Relaxed structures from a DFT study of the reaction CH3* + H* → CH4(g) (recombinative desorption) at neighbouring atoms of two dimers in one row (Ge-CH3 and Ge-H) on otherwise clean Si(001)-2×1

They can include metastable forms and reference structures, such as a clean host or a free molecule. Learned potentials proposed many of the starting structures, and made any amorphous part.

A slab (CGe2H36Si110), relaxed in r2SCAN+rVV10 with the first 64 atoms held:
149
Lattice="15.3748 0 0 0 15.3748 0 0 0 25" pbc="T T F"
H 1.922 0.789 6
H 5.766 0.789 6
H 9.609 0.789 6
H 13.453 0.789 6
H 1.922 3.055 6
H 5.766 3.055 6
H 9.609 3.055 6
H 13.453 3.055 6
H 1.922 4.633 6
H 5.766 4.633 6
H 9.609 4.633 6
H 13.453 4.633 6
H 1.922 6.899 6
H 5.766 6.899 6
H 9.609 6.899 6
H 13.453 6.899 6
H 1.922 8.476 6
H 5.766 8.476 6
H 9.609 8.476 6
H 13.453 8.476 6
H 1.922 10.742 6
H 5.766 10.742 6
H 9.609 10.742 6
H 13.453 10.742 6
H 1.922 12.32 6
H 5.766 12.32 6
H 9.609 12.32 6
H 13.453 12.32 6
H 1.922 14.586 6
H 5.766 14.586 6
H 9.609 14.586 6
H 13.453 14.586 6
Si 1.922 1.922 6.968
Si 5.766 1.922 6.968
Si 9.609 1.922 6.968
Si 13.453 1.922 6.968
Si 1.922 5.766 6.968
Si 5.766 5.766 6.968
Si 9.609 5.766 6.968
Si 13.453 5.766 6.968
Si 1.922 9.609 6.968
Si 5.766 9.609 6.968
Si 9.609 9.609 6.968
Si 13.453 9.609 6.968
Si 1.922 13.453 6.968
Si 5.766 13.453 6.968
Si 9.609 13.453 6.968
Si 13.453 13.453 6.968
Si 0 1.922 8.327
Si 3.844 1.922 8.327
Si 7.687 1.922 8.327
Si 11.531 1.922 8.327
Si 0 5.766 8.327
Si 3.844 5.766 8.327
Si 7.687 5.766 8.327
Si 11.531 5.766 8.327
Si 0 9.609 8.327
Si 3.844 9.609 8.327
Si 7.687 9.609 8.327
Si 11.531 9.609 8.327
Si 0 13.453 8.327
Si 3.844 13.453 8.327
Si 7.687 13.453 8.327
Si 11.531 13.453 8.327
Si 3.862 0 9.687
Si 7.629 -0.001 9.687
Si 11.543 0.002 9.688
Si 15.31 0.001 9.681
Si 3.898 3.84 9.672
Si 7.666 3.845 9.681
Si 11.588 3.845 9.683
Si 15.357 3.842 9.68
Si 3.861 7.687 9.681
Si 7.631 7.69 9.684
Si 11.552 7.689 9.682
Si 15.314 7.688 9.677
Si 3.909 11.534 9.677
Si 7.682 11.524 9.7
Si 11.588 11.527 9.691
Si 15.362 11.533 9.682
Si 1.949 3.84 10.935
Si 9.631 3.842 10.946
Si 1.893 7.689 10.937
Si 9.589 7.709 10.945
Si 1.957 11.535 10.937
Si 1.89 15.372 10.939
Si 9.649 11.518 10.986
Si 9.581 15.364 10.957
Si 13.423 0.003 11.139
Si 5.78 3.828 11.122
Si 13.482 3.836 11.132
Si 5.739 7.694 11.135
Si 13.431 7.693 11.133
Si 5.787 11.543 11.136
Si 13.486 11.544 11.133
Si 5.739 15.366 11.145
Si 9.611 5.783 12.246
Si 1.919 1.921 12.263
Si 9.603 1.926 12.278
Si 1.918 5.764 12.258
Si 1.922 9.611 12.261
Si 9.598 9.58 12.331
Si 1.922 13.453 12.272
Si 9.59 13.453 12.294
Si 5.758 1.919 12.545
Si 5.728 5.75 12.509
Si 13.468 5.761 12.524
Si 5.748 9.621 12.537
Si 13.472 9.621 12.531
Si 13.446 13.462 12.549
Si 13.447 1.923 12.551
Si 5.781 13.453 12.566
Si 7.756 5.761 13.728
Si 0.104 1.813 13.799
Si 7.774 1.787 13.814
Si 3.732 2.027 13.8
Si 11.419 2.031 13.807
Si 3.726 5.652 13.797
Si 11.442 5.664 13.76
Si 0.107 5.869 13.794
Si 0.112 9.508 13.794
Si 7.759 9.646 13.786
Si 3.732 9.725 13.799
Si 11.484 9.776 13.829
Si 3.743 13.345 13.802
Si 11.424 13.357 13.809
Si 7.813 13.515 13.807
Si 0.1 13.563 13.801
Si 0.99 3.84 14.532
Si 8.692 3.788 14.524
Si 2.851 7.691 14.522
Si 0.987 11.538 14.538
Si 2.851 15.371 14.535
Si 10.52 15.373 14.527
Si 10.748 7.728 14.55
Ge 8.36 7.686 15.018
Ge 8.435 11.561 15.054
Si 10.911 3.865 15.248
Si 0.629 7.688 15.248
Si 8.301 15.349 15.237
Si 0.627 0.001 15.259
Si 3.214 3.841 15.263
Si 3.211 11.535 15.263
Si 10.919 11.564 15.286
H 7.776 11.542 16.445
C 7.876 7.605 16.918
H 6.79 7.572 17.003
H 8.303 6.712 17.37
H 8.252 8.492 17.427

A slab (CGe2H36Si110), relaxed in r2SCAN+rVV10 with the first 64 atoms held:
149
Lattice="15.3748 0 0 0 15.3748 0 0 0 25" pbc="T T F"
H 1.922 0.789 6
H 5.766 0.789 6
H 9.609 0.789 6
H 13.453 0.789 6
H 1.922 3.055 6
H 5.766 3.055 6
H 9.609 3.055 6
H 13.453 3.055 6
H 1.922 4.633 6
H 5.766 4.633 6
H 9.609 4.633 6
H 13.453 4.633 6
H 1.922 6.899 6
H 5.766 6.899 6
H 9.609 6.899 6
H 13.453 6.899 6
H 1.922 8.476 6
H 5.766 8.476 6
H 9.609 8.476 6
H 13.453 8.476 6
H 1.922 10.742 6
H 5.766 10.742 6
H 9.609 10.742 6
H 13.453 10.742 6
H 1.922 12.32 6
H 5.766 12.32 6
H 9.609 12.32 6
H 13.453 12.32 6
H 1.922 14.586 6
H 5.766 14.586 6
H 9.609 14.586 6
H 13.453 14.586 6
Si 1.922 1.922 6.968
Si 5.766 1.922 6.968
Si 9.609 1.922 6.968
Si 13.453 1.922 6.968
Si 1.922 5.766 6.968
Si 5.766 5.766 6.968
Si 9.609 5.766 6.968
Si 13.453 5.766 6.968
Si 1.922 9.609 6.968
Si 5.766 9.609 6.968
Si 9.609 9.609 6.968
Si 13.453 9.609 6.968
Si 1.922 13.453 6.968
Si 5.766 13.453 6.968
Si 9.609 13.453 6.968
Si 13.453 13.453 6.968
Si 0 1.922 8.327
Si 3.844 1.922 8.327
Si 7.687 1.922 8.327
Si 11.531 1.922 8.327
Si 0 5.766 8.327
Si 3.844 5.766 8.327
Si 7.687 5.766 8.327
Si 11.531 5.766 8.327
Si 0 9.609 8.327
Si 3.844 9.609 8.327
Si 7.687 9.609 8.327
Si 11.531 9.609 8.327
Si 0 13.453 8.327
Si 3.844 13.453 8.327
Si 7.687 13.453 8.327
Si 11.531 13.453 8.327
Si 3.898 0.004 9.673
Si 11.589 -0.001 9.683
Si 15.357 0.002 9.68
Si 3.862 3.844 9.687
Si 7.628 3.845 9.686
Si 11.543 3.841 9.688
Si 15.31 3.843 9.681
Si 3.91 7.685 9.678
Si 7.681 7.693 9.699
Si 11.589 7.691 9.691
Si 15.362 7.685 9.683
Si 3.862 11.531 9.682
Si 7.632 11.528 9.684
Si 11.551 11.529 9.683
Si 15.314 11.531 9.678
Si 7.666 15.373 9.682
Si 1.949 0.003 10.937
Si 9.632 0 10.945
Si 1.889 3.845 10.94
Si 1.957 7.683 10.937
Si 1.893 11.53 10.937
Si 9.588 11.506 10.948
Si 9.58 3.853 10.954
Si 9.649 7.695 10.983
Si 5.78 0.016 11.123
Si 13.482 0.009 11.132
Si 13.424 3.843 11.138
Si 5.738 3.852 11.144
Si 5.788 7.677 11.137
Si 13.487 7.676 11.134
Si 5.74 11.525 11.135
Si 13.43 11.526 11.134
Si 9.612 13.434 12.248
Si 1.918 1.923 12.266
Si 9.604 1.918 12.276
Si 1.923 5.765 12.271
Si 9.591 5.762 12.292
Si 1.923 9.607 12.262
Si 9.599 9.628 12.327
Si 1.917 13.454 12.259
Si 5.759 1.926 12.546
Si 13.449 1.924 12.549
Si 13.447 5.759 12.55
Si 5.751 9.6 12.538
Si 13.471 9.599 12.532
Si 5.726 13.468 12.512
Si 13.47 13.459 12.525
Si 5.784 5.765 12.565
Si 7.755 13.467 13.73
Si 3.732 1.819 13.8
Si 11.42 1.825 13.803
Si 0.102 2.031 13.803
Si 7.776 2.057 13.814
Si 0.102 5.655 13.801
Si 7.816 5.71 13.805
Si 3.745 5.874 13.801
Si 11.426 5.869 13.808
Si 3.734 9.496 13.799
Si 11.481 9.451 13.827
Si 7.763 9.552 13.787
Si 0.112 9.71 13.794
Si 0.108 13.348 13.796
Si 3.724 13.568 13.799
Si 11.444 13.566 13.763
Si 0.989 0.004 14.534
Si 8.699 0.06 14.527
Si 2.852 3.85 14.535
Si 10.522 3.855 14.53
Si 0.988 7.68 14.539
Si 2.851 11.529 14.525
Si 10.759 11.503 14.557
Ge 8.371 11.53 14.983
Ge 8.421 7.65 15.09
Si 8.302 3.871 15.234
Si 10.919 15.368 15.247
Si 3.213 0.006 15.263
Si 0.628 3.844 15.261
Si 3.213 7.685 15.262
Si 10.913 7.661 15.277
Si 0.628 11.529 15.251
H 8.021 11.597 16.474
H 6.491 7.674 16.757
C 7.576 7.663 16.867
H 7.874 6.766 17.41
H 7.895 8.543 17.424

A slab (CGe2H36Si110), relaxed in r2SCAN+rVV10 with the first 64 atoms held:
149
Lattice="15.3748 0 0 0 15.3748 0 0 0 25" pbc="T T F"
H 1.922 0.789 6
H 5.766 0.789 6
H 9.609 0.789 6
H 13.453 0.789 6
H 1.922 3.055 6
H 5.766 3.055 6
H 9.609 3.055 6
H 13.453 3.055 6
H 1.922 4.633 6
H 5.766 4.633 6
H 9.609 4.633 6
H 13.453 4.633 6
H 1.922 6.899 6
H 5.766 6.899 6
H 9.609 6.899 6
H 13.453 6.899 6
H 1.922 8.476 6
H 5.766 8.476 6
H 9.609 8.476 6
H 13.453 8.476 6
H 1.922 10.742 6
H 5.766 10.742 6
H 9.609 10.742 6
H 13.453 10.742 6
H 1.922 12.32 6
H 5.766 12.32 6
H 9.609 12.32 6
H 13.453 12.32 6
H 1.922 14.586 6
H 5.766 14.586 6
H 9.609 14.586 6
H 13.453 14.586 6
Si 1.922 1.922 6.968
Si 5.766 1.922 6.968
Si 9.609 1.922 6.968
Si 13.453 1.922 6.968
Si 1.922 5.766 6.968
Si 5.766 5.766 6.968
Si 9.609 5.766 6.968
Si 13.453 5.766 6.968
Si 1.922 9.609 6.968
Si 5.766 9.609 6.968
Si 9.609 9.609 6.968
Si 13.453 9.609 6.968
Si 1.922 13.453 6.968
Si 5.766 13.453 6.968
Si 9.609 13.453 6.968
Si 13.453 13.453 6.968
Si 0 1.922 8.327
Si 3.844 1.922 8.327
Si 7.687 1.922 8.327
Si 11.531 1.922 8.327
Si 0 5.766 8.327
Si 3.844 5.766 8.327
Si 7.687 5.766 8.327
Si 11.531 5.766 8.327
Si 0 9.609 8.327
Si 3.844 9.609 8.327
Si 7.687 9.609 8.327
Si 11.531 9.609 8.327
Si 0 13.453 8.327
Si 3.844 13.453 8.327
Si 7.687 13.453 8.327
Si 11.531 13.453 8.327
Si 3.902 0.003 9.677
Si 7.672 0.002 9.685
Si 11.585 0 9.69
Si 15.351 0.001 9.689
Si 3.861 3.842 9.682
Si 7.625 3.846 9.68
Si 11.547 3.843 9.681
Si 15.32 3.841 9.673
Si 3.902 7.686 9.677
Si 7.661 7.689 9.681
Si 11.575 7.691 9.691
Si 15.353 7.689 9.683
Si 3.867 11.533 9.682
Si 7.654 11.52 9.702
Si 11.559 11.526 9.689
Si 15.322 11.534 9.676
Si 1.95 0 10.939
Si 1.893 3.842 10.938
Si 9.582 3.832 10.941
Si 1.948 7.688 10.936
Si 1.898 11.535 10.938
Si 9.616 7.691 10.958
Si 9.618 11.494 10.985
Si 9.631 15.357 10.958
Si 5.787 0.009 11.129
Si 5.735 3.844 11.136
Si 13.436 3.832 11.119
Si 5.782 7.687 11.135
Si 13.471 7.702 11.137
Si 5.746 11.537 11.133
Si 13.446 11.55 11.132
Si 13.472 15.372 11.15
Si 1.921 1.922 12.265
Si 9.598 1.916 12.281
Si 1.922 5.766 12.261
Si 9.552 5.761 12.253
Si 1.924 9.611 12.26
Si 9.646 13.433 12.273
Si 1.921 13.455 12.269
Si 9.598 9.563 12.351
Si 5.764 1.925 12.547
Si 13.453 1.929 12.55
Si 5.759 5.762 12.542
Si 13.494 5.758 12.504
Si 5.749 9.617 12.534
Si 13.477 9.63 12.535
Si 5.758 13.466 12.53
Si 13.432 13.457 12.567
Si 11.463 5.786 13.72
Si 3.737 1.818 13.8
Si 11.425 1.84 13.809
Si 0.107 2.03 13.802
Si 7.781 2.047 13.816
Si 0.116 5.655 13.802
Si 7.782 5.677 13.787
Si 3.735 5.873 13.794
Si 3.733 9.508 13.793
Si 7.75 9.647 13.795
Si 0.117 9.73 13.799
Si 11.497 9.788 13.842
Si 0.099 13.349 13.798
Si 7.794 13.433 13.751
Si 11.4 13.466 13.815
Si 3.741 13.569 13.799
Si 0.994 -0.001 14.532
Si 8.706 0.045 14.532
Si 2.851 3.845 14.534
Si 10.466 3.839 14.535
Si 0.986 7.694 14.531
Si 2.858 11.541 14.532
Si 10.689 7.773 14.612
Ge 8.282 7.669 15.016
Ge 8.49 11.549 15.063
Si 3.212 7.691 15.25
Si 10.955 11.61 15.221
Si 10.918 15.362 15.192
Si 3.218 0.005 15.261
Si 0.628 3.842 15.265
Si 8.254 3.87 15.263
Si 0.635 11.541 15.26
H 7.807 11.591 16.441
C 7.796 7.65 16.916
H 6.709 7.66 16.993
H 8.182 6.746 17.386
H 8.203 8.529 17.413

A slab (CGe2H36Si110), relaxed in r2SCAN+rVV10 with the first 64 atoms held:
149
Lattice="15.3748 0 0 0 15.3748 0 0 0 25" pbc="T T F"
H 1.922 0.789 6
H 5.766 0.789 6
H 9.609 0.789 6
H 13.453 0.789 6
H 1.922 3.055 6
H 5.766 3.055 6
H 9.609 3.055 6
H 13.453 3.055 6
H 1.922 4.633 6
H 5.766 4.633 6
H 9.609 4.633 6
H 13.453 4.633 6
H 1.922 6.899 6
H 5.766 6.899 6
H 9.609 6.899 6
H 13.453 6.899 6
H 1.922 8.476 6
H 5.766 8.476 6
H 9.609 8.476 6
H 13.453 8.476 6
H 1.922 10.742 6
H 5.766 10.742 6
H 9.609 10.742 6
H 13.453 10.742 6
H 1.922 12.32 6
H 5.766 12.32 6
H 9.609 12.32 6
H 13.453 12.32 6
H 1.922 14.586 6
H 5.766 14.586 6
H 9.609 14.586 6
H 13.453 14.586 6
Si 1.922 1.922 6.968
Si 5.766 1.922 6.968
Si 9.609 1.922 6.968
Si 13.453 1.922 6.968
Si 1.922 5.766 6.968
Si 5.766 5.766 6.968
Si 9.609 5.766 6.968
Si 13.453 5.766 6.968
Si 1.922 9.609 6.968
Si 5.766 9.609 6.968
Si 9.609 9.609 6.968
Si 13.453 9.609 6.968
Si 1.922 13.453 6.968
Si 5.766 13.453 6.968
Si 9.609 13.453 6.968
Si 13.453 13.453 6.968
Si 0 1.922 8.327
Si 3.844 1.922 8.327
Si 7.687 1.922 8.327
Si 11.531 1.922 8.327
Si 0 5.766 8.327
Si 3.844 5.766 8.327
Si 7.687 5.766 8.327
Si 11.531 5.766 8.327
Si 0 9.609 8.327
Si 3.844 9.609 8.327
Si 7.687 9.609 8.327
Si 11.531 9.609 8.327
Si 0 13.453 8.327
Si 3.844 13.453 8.327
Si 7.687 13.453 8.327
Si 11.531 13.453 8.327
Si 3.901 0.003 9.676
Si 7.672 0.001 9.685
Si 11.586 -0.001 9.687
Si 15.354 0.001 9.686
Si 3.863 3.843 9.685
Si 7.629 3.845 9.685
Si 11.545 3.842 9.685
Si 15.315 3.842 9.677
Si 3.906 7.686 9.678
Si 7.669 7.688 9.687
Si 11.58 7.689 9.689
Si 15.357 7.687 9.683
Si 3.865 11.532 9.683
Si 7.642 11.528 9.689
Si 11.554 11.53 9.684
Si 15.317 11.533 9.678
Si 1.95 0.001 10.938
Si 1.892 3.843 10.938
Si 1.952 7.686 10.937
Si 1.895 11.532 10.938
Si 9.582 3.846 10.952
Si 9.628 7.692 10.962
Si 9.599 11.511 10.96
Si 9.633 15.367 10.956
Si 5.786 0.012 11.127
Si 13.477 0.001 11.143
Si 5.739 3.846 11.141
Si 13.43 3.835 11.129
Si 5.787 7.68 11.136
Si 13.476 7.688 11.134
Si 5.745 11.531 11.134
Si 13.435 11.539 11.134
Si 1.921 1.922 12.266
Si 9.605 1.92 12.281
Si 1.924 5.765 12.265
Si 9.575 5.768 12.275
Si 1.924 9.609 12.262
Si 9.604 9.601 12.303
Si 9.636 13.436 12.268
Si 1.921 13.454 12.265
Si 5.765 1.924 12.55
Si 13.473 5.756 12.527
Si 5.756 9.608 12.535
Si 13.471 9.614 12.532
Si 5.747 13.467 12.524
Si 13.452 1.925 12.551
Si 5.774 5.761 12.555
Si 13.45 13.456 12.552
Si 7.782 13.452 13.745
Si 3.737 1.817 13.802
Si 11.427 1.823 13.811
Si 0.106 2.03 13.803
Si 7.784 2.046 13.819
Si 0.111 5.654 13.801
Si 7.802 5.685 13.8
Si 11.445 5.8 13.762
Si 3.741 5.872 13.797
Si 3.737 9.502 13.795
Si 7.776 9.599 13.775
Si 11.455 9.612 13.784
Si 0.112 9.72 13.797
Si 0.106 13.347 13.798
Si 11.422 13.527 13.798
Si 3.735 13.568 13.8
Si 0.991 0 14.535
Si 8.718 0.051 14.534
Si 2.852 3.847 14.535
Si 10.497 3.825 14.545
Si 0.989 7.687 14.533
Si 2.858 11.534 14.529
Si 10.859 11.557 14.933
Si 10.787 7.695 14.959
Ge 8.422 11.537 15.029
Ge 8.335 7.657 15.054
Si 10.931 15.366 15.236
Si 3.216 0.004 15.263
Si 0.629 3.842 15.264
Si 8.28 3.863 15.254
Si 3.214 7.687 15.254
Si 0.635 11.534 15.256
H 7.864 11.58 16.457
H 6.561 7.691 16.871
C 7.65 7.672 16.894
H 7.985 6.773 17.41
H 8.018 8.553 17.419
